Relaxed structures from a DFT study of As on Si's site next to interstitial F in Si (Fd-3m)

They can include metastable forms and reference structures, such as a clean host or a free molecule. Learned potentials proposed many of the starting structures, and made any amorphous part.

A periodic cell (AsFSi255, charge +2), relaxed in HSE06:
257
Lattice="-10.8781 10.8781 10.8781 10.8781 -10.8781 10.8781 10.8781 10.8781 -10.8781" pbc="T T T"
Si 8.281 10.862 -8.263
Si 8.242 8.074 -5.425
Si 5.146 11.17 -5.08
Si 9.516 4.078 -4.08
Si 14.957 4.08 -4.08
Si 6.788 6.789 -4.087
Si 12.238 6.8 -4.08
Si 9.527 9.529 -4.087
Si 4.081 14.999 -4.055
Si 6.816 12.352 -3.978
Si 5.441 2.717 -2.718
Si 10.877 2.718 -2.719
Si 2.722 5.436 -2.721
Si 8.158 5.441 -2.718
Si 13.598 5.439 -2.719
Si 5.45 8.167 -2.71
Si 10.875 8.159 -2.718
Si 8.149 10.866 -2.71
Si 2.653 10.907 -2.642
Si 5.409 13.663 -2.643
Si 4.081 1.36 -1.36
Si 9.52 1.363 -1.357
Si 1.359 4.079 -1.359
Si 6.796 4.081 -1.362
Si 12.233 4.083 -1.363
Si 17.675 4.075 -1.359
Si 4.075 6.799 -1.362
Si 9.514 6.802 -1.36
Si 14.954 6.797 -1.357
Si 1.358 14.959 -1.354
Si 1.318 9.508 -1.318
Si 6.794 9.522 -1.341
Si 4.068 12.248 -1.323
Si 5.44 0.002 -0.001
Si 2.722 2.723 -0.002
Si 8.155 2.72 -0.002
Si 13.599 2.717 -0.012
Si 0 5.438 0
Si 5.44 5.442 -0.002
Si 10.876 5.44 -0.002
Si 2.718 8.157 0.006
Si 8.16 8.156 0.007
Si -0.024 10.881 0.025
Si 5.436 10.881 0.017
Si 10.875 10.877 -0.002
Si 2.708 13.609 0.023
Si 0 16.316 0
Si -1.275 20.358 1.276
Si 4.083 -1.357 1.36
Si 9.513 -1.358 1.359
Si 17.68 1.323 1.355
Si 1.366 1.36 1.357
Si 6.796 1.362 1.358
Si 12.232 1.376 1.353
Si -1.359 4.078 1.363
Si 4.078 4.082 1.357
Si 9.511 4.084 1.354
Si 14.94 4.084 1.352
Si 1.357 6.795 1.363
Si 6.795 6.799 1.36
Si 12.232 6.805 1.354
Si -1.374 9.514 1.374
Si 4.075 9.514 1.367
Si 9.517 9.522 1.36
Si 1.357 12.231 1.37
Si 6.802 12.241 1.367
Si -1.348 14.936 1.35
Si 4.085 14.96 1.37
Si 1.38 17.664 1.35
Si 5.437 -2.714 2.726
Si 2.725 0.003 2.717
Si 8.151 -0.002 2.717
Si 13.557 -0.042 2.697
Si 0.002 2.719 2.718
Si 5.437 2.721 2.717
Si 10.862 2.721 2.719
Si 16.358 2.759 2.697
Si 2.718 5.437 2.719
Si 8.154 5.44 2.72
Si 13.596 5.454 2.719
Si -0.002 8.157 2.721
Si 5.438 8.157 2.723
Si 10.876 8.163 2.72
Si -2.726 10.879 2.726
Si 2.719 10.874 2.726
Si 8.16 10.879 2.723
Si 0.003 13.588 2.726
Si 5.442 13.597 2.726
Si -2.707 16.285 2.708
Si 2.728 16.314 2.726
Si 0.031 19.024 2.708
Si 18.008 -1.692 3.744
Si -1.304 17.62 4.049
Si 4.083 -4.079 4.083
Si 9.517 -4.08 4.084
Si 1.373 -1.364 4.075
Si 6.797 -1.36 4.082
Si 12.212 -1.365 4.099
Si -1.345 1.343 4.081
Si 4.08 1.362 4.079
Si 9.504 1.361 4.076
As 14.84 1.476 4.105
Si -4.075 4.104 4.099
Si 1.36 4.077 4.08
Si 6.793 4.081 4.076
Si 12.182 4.134 4.058
Si -1.36 6.799 4.084
Si 4.076 6.797 4.079
Si 9.5 6.816 4.074
Si -4.08 9.519 4.082
Si 1.357 9.515 4.082
Si 6.794 9.522 4.078
Si -1.36 12.233 4.083
Si 4.083 12.233 4.08
Si -4.075 14.943 4.075
Si 1.377 14.939 4.077
F 16.905 -0.592 4.609
Si 5.441 -5.44 5.441
Si 2.724 -2.722 5.442
Si 8.154 -2.723 5.44
Si 13.592 -2.724 5.425
Si 0.02 -0.004 5.438
Si 5.436 -0.005 5.436
Si 10.853 0.005 5.444
Si -2.716 2.724 5.425
Si 2.721 2.721 5.438
Si 8.148 2.719 5.436
Si 0 5.438 5.437
Si 5.435 5.439 5.437
Si -5.444 5.463 5.444
Si 10.847 5.47 5.447
Si -2.717 8.163 5.44
Si 2.717 8.156 5.439
Si 8.148 8.168 5.44
Si -5.435 10.881 5.436
Si 0 10.876 5.441
Si 5.439 10.877 5.44
Si -2.717 13.592 5.442
Si 2.729 13.587 5.442
Si -5.436 16.296 5.438
Si 0.03 16.286 5.444
Si 13.475 2.842 5.516
Si 9.518 -6.798 6.799
Si 6.797 -4.083 6.803
Si 12.238 -4.084 6.801
Si 4.08 -1.362 6.802
Si 9.508 -1.367 6.805
Si 6.795 1.35 6.79
Si 1.367 1.362 6.801
Si 12.195 1.357 6.823
Si -1.355 4.078 6.801
Si 4.078 4.081 6.799
Si 9.505 4.081 6.792
Si -4.073 6.808 6.805
Si 1.358 6.798 6.799
Si 6.794 6.799 6.793
Si 12.235 6.812 6.792
Si -6.79 9.521 6.791
Si -1.357 9.519 6.803
Si 4.077 9.518 6.795
Si 9.517 9.522 6.793
Si -4.078 12.236 6.801
Si 1.358 12.237 6.798
Si 6.799 12.239 6.795
Si -6.801 14.949 6.801
Si 14.842 -1.378 6.901
Si 5.433 2.703 8.142
Si 8.15 5.436 8.149
Si 10.88 8.166 8.149
Si -8.143 10.883 8.143
Si 10.876 -8.155 8.159
Si 8.159 -5.442 8.16
Si 5.439 -2.723 8.161
Si 10.875 -2.722 8.159
Si 2.721 -0.003 8.16
Si 8.151 -0.003 8.159
Si 0.002 2.717 8.157
Si 10.853 2.736 8.174
Si -2.718 5.442 8.159
Si 2.715 5.44 8.159
Si 13.58 5.464 8.174
Si -5.437 8.165 8.159
Si 0.002 8.158 8.16
Si 5.434 8.156 8.152
Si -2.716 10.878 8.161
Si 2.717 10.875 8.154
Si 8.16 10.882 8.152
Si 5.441 13.599 8.154
Si 9.516 -4.084 9.52
Si 1.358 -1.358 9.517
Si 6.794 -1.363 9.52
Si -1.361 1.363 9.516
Si 4.078 1.357 9.518
Si 9.507 1.352 9.523
Si 1.359 4.079 9.519
Si 6.801 4.05 9.49
Si -6.792 6.809 9.523
Si -1.356 6.801 9.52
Si 4.079 6.8 9.517
Si 9.531 6.785 9.494
Si -9.491 9.515 9.49
Si -4.077 9.522 9.52
Si 1.363 9.519 9.519
Si 6.807 9.51 9.503
Si 4.078 12.238 9.506
Si 9.516 12.237 9.517
Si -4.07 4.12 9.559
Si 5.431 5.392 10.832
Si 8.174 8.142 10.844
Si -10.833 10.886 10.833
Si 8.157 -8.156 10.885
Si 5.444 -5.439 10.879
Si 2.718 -2.717 10.877
Si 8.158 -2.719 10.877
Si 5.437 -0.002 10.877
Si -2.719 2.72 10.884
Si 2.716 2.716 10.876
Si 8.152 2.712 10.876
Si 0 5.438 10.878
Si -5.443 5.462 10.902
Si -8.152 8.165 10.876
Si -2.721 8.158 10.877
Si 2.717 8.159 10.885
Si -0.001 10.872 10.879
Si 5.443 10.873 10.854
Si 6.796 -4.075 12.237
Si 4.076 -1.358 12.236
Si 1.356 1.36 12.236
Si 6.795 1.355 12.238
Si -1.357 4.081 12.241
Si 4.078 4.072 12.235
Si 6.836 6.713 12.154
Si 1.36 6.798 12.241
Si 4.115 9.514 12.233
Si -4.076 6.812 12.252
Si 5.454 8.035 13.493
Si 8.161 -5.432 13.591
Si 5.44 -2.713 13.595
Si 2.717 0.001 13.595
Si 0.001 2.72 13.597
Si 5.435 2.713 13.595
Si -2.719 5.44 13.599
Si 2.719 5.436 13.596
Si -0.008 8.155 13.59
Si 4.077 -4.065 14.954
Si 1.357 -1.355 14.955
Si -1.359 1.362 14.957
Si 4.077 1.358 14.957
Si -4.077 4.081 14.96
Si 1.361 4.078 14.958
Si 4.095 6.783 14.959
Si 2.719 -2.71 16.314
Si 0 0.003 16.315
Si -2.718 2.721 16.317
Si 2.717 2.717 16.316
Si 0 5.438 16.315
Si 1.357 1.36 17.677

A periodic cell (AsFSi255), relaxed in HSE06:
257
Lattice="-10.8781 10.8781 10.8781 10.8781 -10.8781 10.8781 10.8781 10.8781 -10.8781" pbc="T T T"
Si 9.516 9.519 -9.518
Si 10.874 8.161 -8.155
Si 9.516 6.799 -6.796
Si 14.954 6.8 -6.801
Si 9.52 12.231 -6.801
Si 10.878 5.44 -5.439
Si 8.156 8.159 -5.436
Si 5.443 10.882 -5.442
Si 10.877 10.876 -5.435
Si 5.436 16.317 -5.435
Si 4.087 4.083 -4.082
Si 9.52 4.08 -4.08
Si 6.797 6.796 -4.078
Si 12.237 6.799 -4.08
Si 9.519 9.516 -4.077
Si 6.804 12.243 -4.084
Si 4.076 14.959 -4.078
Si 5.437 2.719 -2.718
Si 10.876 2.726 -2.712
Si 8.163 5.441 -2.721
Si 13.595 5.438 -2.722
Si 5.442 8.171 -2.723
Si 10.879 8.158 -2.718
Si 2.731 10.882 -2.723
Si 8.161 10.882 -2.723
Si 5.443 13.601 -2.723
Si 2.718 16.319 -2.718
Si 4.076 1.36 -1.357
Si 9.515 1.366 -1.355
Si 14.955 1.358 -1.36
Si 6.801 4.083 -1.367
Si 12.238 4.082 -1.356
Si 17.668 4.072 -1.364
Si 4.091 6.798 -1.372
Si 9.521 6.798 -1.36
Si 14.955 6.796 -1.361
Si 6.807 9.521 -1.362
Si 12.239 9.511 -1.352
Si 4.081 12.247 -1.362
Si 1.358 14.961 -1.359
Si 4.071 17.678 -1.352
Si 5.438 -0.001 0.002
Si 10.876 0.003 0.002
Si 2.715 2.718 0.004
Si 8.155 2.723 0.005
Si 13.597 2.719 0
Si 19.012 2.695 -0.008
Si 5.448 5.441 0.002
Si 10.879 5.44 0.003
Si 16.313 5.438 -0.004
Si 8.164 8.16 -0.001
Si 13.598 8.154 0.005
Si 0.001 10.888 0.002
Si 5.442 10.882 -0.012
Si 2.72 13.604 -0.001
Si 8.156 13.595 0
Si 0 16.319 0.003
Si 2.714 19.038 0.005
As 2.656 8.096 0.063
Si 4.08 -1.362 1.363
Si 1.357 1.349 1.362
Si 6.806 1.349 1.362
Si 17.662 1.345 1.359
Si 12.237 1.361 1.36
Si 4.113 4.058 1.352
Si 9.519 4.08 1.361
Si 14.957 4.078 1.36
Si 6.808 6.8 1.359
Si 12.239 6.795 1.364
Si 4.091 9.531 1.361
Si 9.521 9.519 1.361
Si 1.36 12.248 1.359
Si 6.797 12.237 1.363
Si -1.36 14.958 1.361
Si 4.079 14.961 1.361
Si 1.355 17.679 1.364
Si 1.131 6.571 1.588
F 0.113 5.553 2.606
Si 5.441 -2.721 2.721
Si 2.723 -0.003 2.721
Si 8.165 -0.007 2.721
Si 13.596 -0.001 2.718
Si 19.033 -0.002 2.72
Si 0.001 2.706 2.718
Si 5.453 2.702 2.725
Si 10.879 2.72 2.72
Si 16.314 2.716 2.72
Si 8.161 5.436 2.723
Si 13.599 5.436 2.723
Si 5.448 8.157 2.718
Si 10.879 8.156 2.719
Si 2.718 10.888 2.718
Si 8.163 10.881 2.719
Si -0.003 13.6 2.723
Si 5.441 13.602 2.719
Si -2.719 16.318 2.72
Si 2.716 16.319 2.719
Si 2.82 5.403 2.756
Si -0.036 8.259 2.756
Si 9.519 -4.08 4.079
Si 1.359 -1.359 4.081
Si 6.804 -1.364 4.082
Si 12.236 -1.359 4.076
Si 17.675 -1.362 4.078
Si 4.083 1.352 4.087
Si 9.519 1.361 4.078
Si 14.954 1.359 4.078
Si 1.39 4.055 4.104
Si 6.801 4.076 4.083
Si 12.238 4.077 4.082
Si 17.669 4.082 4.077
Si -1.385 6.83 4.104
Si 4.113 6.807 4.101
Si 9.519 6.798 4.079
Si -4.088 9.523 4.087
Si 6.801 9.526 4.076
Si 12.238 9.515 4.077
Si 1.367 9.552 4.101
Si -1.363 12.241 4.083
Si 4.087 12.241 4.076
Si -4.079 14.958 4.078
Si 1.358 14.958 4.079
Si 2.719 -2.719 5.44
Si 8.162 -2.724 5.442
Si 13.598 -2.718 5.433
Si 5.444 -0.007 5.441
Si 10.879 0.003 5.435
Si -2.714 2.726 5.433
Si 8.161 2.717 5.442
Si 13.598 2.717 5.442
Si 10.879 5.439 5.439
Si 2.715 8.155 5.441
Si 8.155 8.154 5.436
Si 5.437 10.877 5.44
Si 10.876 10.871 5.433
Si -2.722 13.6 5.441
Si 2.715 13.595 5.436
Si 8.156 13.596 5.437
Si 5.431 16.316 5.433
Si 2.728 2.695 5.464
Si 0.001 5.441 5.453
Si 5.453 5.434 5.457
Si -2.745 8.167 5.464
Si -0.006 10.893 5.457
Si 6.788 -4.081 6.791
Si 12.238 -4.078 6.789
Si 4.079 -1.361 6.801
Si 9.521 -1.352 6.796
Si 14.959 -1.357 6.79
Si 1.361 1.345 6.814
Si 6.799 1.358 6.801
Si 12.234 1.359 6.8
Si -1.358 4.082 6.806
Si 4.083 4.072 6.807
Si 9.519 4.081 6.798
Si -4.095 6.8 6.814
Si 1.357 6.797 6.81
Si 6.806 6.797 6.81
Si 12.237 6.799 6.798
Si -6.801 9.519 6.801
Si -1.368 9.523 6.807
Si 4.076 9.516 6.799
Si 9.515 9.514 6.793
Si -4.081 12.239 6.801
Si 1.357 12.246 6.81
Si 6.797 12.236 6.798
Si 4.074 14.955 6.793
Si 8.141 -5.444 8.144
Si 13.596 -5.437 8.149
Si 10.879 -2.721 8.149
Si 5.437 -2.721 8.16
Si 2.719 -0.01 8.169
Si 8.157 -0.002 8.161
Si -0.001 2.716 8.161
Si 5.444 2.718 8.166
Si 10.879 2.724 8.157
Si -2.723 5.439 8.161
Si 2.723 5.438 8.162
Si 8.165 5.438 8.166
Si -5.449 8.159 8.169
Si -0.002 8.163 8.162
Si 5.438 8.157 8.16
Si 10.876 8.157 8.156
Si -8.161 10.877 8.16
Si -2.721 10.884 8.166
Si 2.717 10.878 8.16
Si 8.157 10.872 8.153
Si 5.432 13.596 8.153
Si 12.245 -6.82 9.485
Si 9.497 -4.071 9.485
Si 6.799 -1.363 9.522
Si 12.237 -1.347 9.506
Si -1.359 1.358 9.521
Si 4.079 1.358 9.521
Si 9.521 1.363 9.511
Si -4.081 4.081 9.521
Si 1.359 4.078 9.518
Si 6.804 4.077 9.523
Si -1.362 6.799 9.518
Si 4.08 6.796 9.521
Si 9.521 6.8 9.522
Si -4.082 9.519 9.52
Si 1.357 9.52 9.521
Si 6.796 9.517 9.518
Si 12.235 9.516 9.517
Si 9.51 12.23 9.514
Si 10.842 -5.475 10.778
Si 8.156 -2.723 10.882
Si 0.001 -0.001 10.88
Si 5.438 -0.001 10.88
Si 2.719 2.719 10.878
Si 8.162 2.717 10.883
Si -5.441 5.441 10.879
Si -0.004 5.436 10.876
Si 5.441 5.438 10.88
Si -2.72 8.159 10.878
Si 2.714 8.154 10.877
Si 8.158 8.159 10.879
Si 5.429 10.868 10.878
Si 10.876 10.875 10.875
Si 9.493 -6.823 12.207
Si 6.787 -4.082 12.241
Si 4.077 -1.358 12.241
Si 9.497 -1.326 12.23
Si 1.359 1.361 12.238
Si 6.788 1.368 12.24
Si -1.362 4.077 12.238
Si 4.076 4.082 12.237
Si -4.079 6.799 12.238
Si 1.355 6.795 12.237
Si 6.799 6.799 12.238
Si -1.357 9.515 12.237
Si 4.071 9.511 12.237
Si 8.145 -5.437 13.596
Si 5.435 -2.715 13.599
Si 2.717 0.003 13.599
Si 8.141 0.015 13.603
Si -0.001 2.72 13.597
Si 5.431 2.726 13.599
Si -2.719 5.439 13.597
Si 2.716 5.44 13.597
Si 0 8.156 13.597
Si 5.437 8.158 13.596
Si 4.079 -4.079 14.959
Si -1.358 1.361 14.957
Si 4.074 1.366 14.96
Si -4.078 4.081 14.957
Si 1.358 4.08 14.957
Si 4.079 6.798 14.954
Si 2.719 -2.719 16.318
Si 5.432 0.006 16.319
Si 2.714 2.723 16.321
Si -0.004 5.436 16.315
Si 5.441 5.441 16.313
Si 1.357 1.349 17.669
Si -1.363 4.077 17.674
Si -0.006 2.702 19.022

A periodic cell (AsFSi255, charge +2), relaxed in DD-r2SCAN (8.5% exact exchange):
257
Lattice="-10.8755 10.8755 10.8755 10.8755 -10.8755 10.8755 10.8755 10.8755 -10.8755" pbc="T T T"
Si 8.279 10.858 -8.26
Si 9.53 12.218 -6.795
Si 8.234 8.079 -5.422
Si 5.148 11.165 -5.084
Si 9.514 4.078 -4.079
Si 14.953 4.08 -4.079
Si 6.785 6.788 -4.086
Si 12.235 6.799 -4.079
Si 9.524 9.528 -4.086
Si 4.079 14.996 -4.054
Si 6.813 12.345 -3.981
Si 5.439 2.717 -2.718
Si 10.874 2.718 -2.718
Si 16.314 2.721 -2.723
Si 2.721 5.436 -2.72
Si 8.155 5.44 -2.717
Si 13.594 5.438 -2.718
Si 5.448 8.165 -2.709
Si 10.872 8.157 -2.717
Si 8.147 10.864 -2.709
Si 2.654 10.905 -2.645
Si 5.408 13.658 -2.644
Si 4.08 1.36 -1.36
Si 9.517 1.363 -1.357
Si 20.389 1.359 -1.361
Si 1.358 4.079 -1.359
Si 6.794 4.08 -1.361
Si 12.23 4.082 -1.363
Si 17.67 4.074 -1.358
Si 4.073 6.798 -1.361
Si 9.512 6.801 -1.36
Si 14.949 6.796 -1.357
Si 1.357 14.956 -1.354
Si 1.319 9.507 -1.32
Si 6.792 9.521 -1.341
Si 4.067 12.246 -1.323
Si 5.438 0.002 -0.001
Si 2.721 2.723 -0.002
Si 8.153 2.72 -0.001
Si 13.595 2.717 -0.011
Si 0 5.437 0
Si 5.438 5.441 -0.002
Si 10.873 5.44 -0.001
Si 2.717 8.156 0.006
Si 8.158 8.155 0.007
Si -0.023 10.879 0.023
Si 5.434 10.879 0.017
Si 10.872 10.875 -0.002
Si 2.707 13.606 0.023
Si 0 16.313 0.001
Si -1.275 20.354 1.275
Si 4.082 -1.356 1.36
Si 9.511 -1.357 1.359
Si 17.675 1.322 1.357
Si 1.365 1.36 1.357
Si 6.794 1.363 1.358
Si 12.23 1.376 1.353
Si -1.36 4.077 1.363
Si 4.077 4.082 1.357
Si 9.508 4.084 1.354
Si 14.937 4.083 1.353
Si 1.356 6.794 1.363
Si 6.793 6.798 1.36
Si 12.229 6.804 1.354
Si -1.373 9.513 1.373
Si 4.074 9.513 1.367
Si 9.514 9.52 1.36
Si 1.356 12.229 1.37
Si 6.8 12.239 1.367
Si -1.348 14.933 1.35
Si 4.084 14.957 1.37
Si 1.379 17.661 1.35
Si 5.436 -2.713 2.725
Si 2.724 0.003 2.717
Si 8.149 -0.001 2.716
Si 13.554 -0.041 2.698
Si 0.001 2.718 2.717
Si 5.435 2.721 2.716
Si 10.859 2.721 2.719
Si 16.353 2.758 2.698
Si 2.717 5.437 2.719
Si 8.151 5.439 2.719
Si 13.592 5.453 2.719
Si -0.002 8.156 2.72
Si 5.436 8.155 2.722
Si 10.873 8.161 2.719
Si -2.725 10.877 2.725
Si 2.718 10.872 2.725
Si 8.157 10.877 2.722
Si 0.002 13.586 2.726
Si 5.44 13.595 2.725
Si -2.707 16.282 2.708
Si 2.727 16.31 2.726
Si 0.031 19.02 2.708
Si 17.998 -1.685 3.747
Si -1.308 17.62 4.049
Si 4.082 -4.078 4.082
Si 9.514 -4.078 4.083
Si 1.372 -1.363 4.074
Si 6.795 -1.359 4.081
Si 12.21 -1.363 4.097
Si 4.079 1.362 4.079
Si 9.501 1.361 4.075
As 14.835 1.478 4.108
Si -4.075 4.103 4.097
Si 1.359 4.077 4.079
Si 6.791 4.08 4.076
Si 12.178 4.134 4.057
Si -1.36 6.798 4.083
Si 4.074 6.796 4.079
Si 9.497 6.816 4.073
Si -4.079 9.518 4.081
Si 1.356 9.514 4.082
Si 6.792 9.521 4.077
Si -1.36 12.231 4.082
Si 4.081 12.231 4.079
Si -4.075 14.941 4.074
Si 1.375 14.937 4.076
F 16.891 -0.578 4.586
Si 5.439 -5.438 5.44
Si 10.876 -5.438 5.436
Si 2.723 -2.721 5.441
Si 8.151 -2.721 5.439
Si 13.59 -2.722 5.423
Si 0.019 -0.003 5.437
Si 5.434 -0.004 5.435
Si 10.851 0.005 5.443
Si -2.716 2.723 5.423
Si 2.72 2.721 5.437
Si 8.146 2.719 5.435
Si -0.001 5.437 5.436
Si 5.433 5.438 5.436
Si -5.444 5.462 5.443
Si 10.843 5.469 5.446
Si -2.717 8.161 5.439
Si 2.716 8.155 5.437
Si 8.146 8.167 5.439
Si -5.434 10.879 5.435
Si 0 10.874 5.44
Si 5.437 10.876 5.438
Si -2.717 13.59 5.441
Si 2.727 13.586 5.441
Si -5.435 16.294 5.437
Si 0.027 16.285 5.443
Si 13.469 2.843 5.516
Si 9.516 -6.796 6.798
Si 6.795 -4.081 6.802
Si 12.235 -4.082 6.799
Si 4.079 -1.362 6.8
Si 9.506 -1.366 6.804
Si 6.793 1.35 6.789
Si 1.367 1.362 6.8
Si 12.192 1.359 6.822
Si -1.356 4.077 6.799
Si 4.077 4.08 6.798
Si 9.502 4.081 6.79
Si -4.073 6.807 6.804
Si 1.357 6.797 6.798
Si 6.792 6.798 6.792
Si 12.232 6.811 6.79
Si -6.788 9.519 6.789
Si -1.357 9.517 6.802
Si 4.075 9.516 6.794
Si 9.514 9.521 6.792
Si -4.077 12.234 6.8
Si 1.357 12.235 6.797
Si 6.797 12.237 6.794
Si -6.8 14.946 6.8
Si 14.843 -1.376 6.894
Si 5.432 2.703 8.141
Si 8.148 5.435 8.147
Si 10.877 8.165 8.147
Si -8.141 10.881 8.141
Si 10.873 -8.153 8.157
Si 8.156 -5.44 8.159
Si 5.437 -2.722 8.16
Si 10.872 -2.721 8.157
Si 2.72 -0.002 8.158
Si 8.149 -0.003 8.157
Si 0.001 2.717 8.155
Si 10.849 2.736 8.173
Si -2.717 5.441 8.157
Si 2.714 5.439 8.157
Si 13.576 5.463 8.173
Si -5.436 8.164 8.157
Si 0.002 8.156 8.159
Si 5.433 8.155 8.151
Si -2.716 10.876 8.16
Si 2.716 10.874 8.153
Si 8.158 10.88 8.151
Si 9.513 -4.082 9.518
Si 1.357 -1.357 9.514
Si 6.792 -1.362 9.518
Si -1.361 1.364 9.515
Si 4.077 1.358 9.516
Si 9.504 1.352 9.521
Si 1.359 4.079 9.517
Si 6.799 4.05 9.488
Si -6.791 6.808 9.521
Si -1.356 6.799 9.518
Si 4.078 6.799 9.515
Si 9.528 6.784 9.492
Si -9.489 9.514 9.488
Si -4.077 9.52 9.518
Si 1.363 9.518 9.518
Si 6.804 9.508 9.501
Si 4.077 12.236 9.505
Si -4.07 4.118 9.556
Si 5.429 5.392 10.83
Si 8.172 8.141 10.841
Si -10.83 10.884 10.83
Si 8.154 -8.154 10.884
Si 5.442 -5.437 10.877
Si 2.717 -2.716 10.874
Si 8.156 -2.718 10.874
Si 5.435 -0.001 10.875
Si -2.719 2.721 10.882
Si 2.715 2.716 10.874
Si 8.149 2.712 10.874
Si 0 5.438 10.876
Si -5.442 5.46 10.899
Si -8.15 8.163 10.874
Si -2.721 8.157 10.874
Si 2.716 8.159 10.884
Si -0.001 10.87 10.877
Si 5.441 10.871 10.852
Si 6.794 -4.074 12.234
Si 4.075 -1.357 12.234
Si 1.355 1.36 12.233
Si 6.793 1.355 12.236
Si -1.357 4.081 12.238
Si 4.077 4.072 12.232
Si 6.834 6.713 12.151
Si -4.075 6.81 12.248
Si 1.36 6.797 12.239
Si 4.115 9.513 12.232
Si 5.455 8.034 13.491
Si 8.159 -5.43 13.588
Si 5.438 -2.712 13.592
Si 2.716 0.002 13.592
Si 0 2.72 13.594
Si 5.434 2.714 13.592
Si -2.719 5.439 13.596
Si 2.719 5.436 13.593
Si -0.008 8.154 13.588
Si 4.076 -4.064 14.951
Si 1.357 -1.354 14.951
Si -1.359 1.363 14.954
Si 4.075 1.358 14.954
Si -4.077 4.081 14.957
Si 1.36 4.078 14.955
Si 4.095 6.783 14.956
Si 2.718 -2.709 16.31
Si -0.001 0.004 16.311
Si -2.717 2.721 16.313
Si 2.716 2.717 16.313
Si 1.357 1.36 17.673
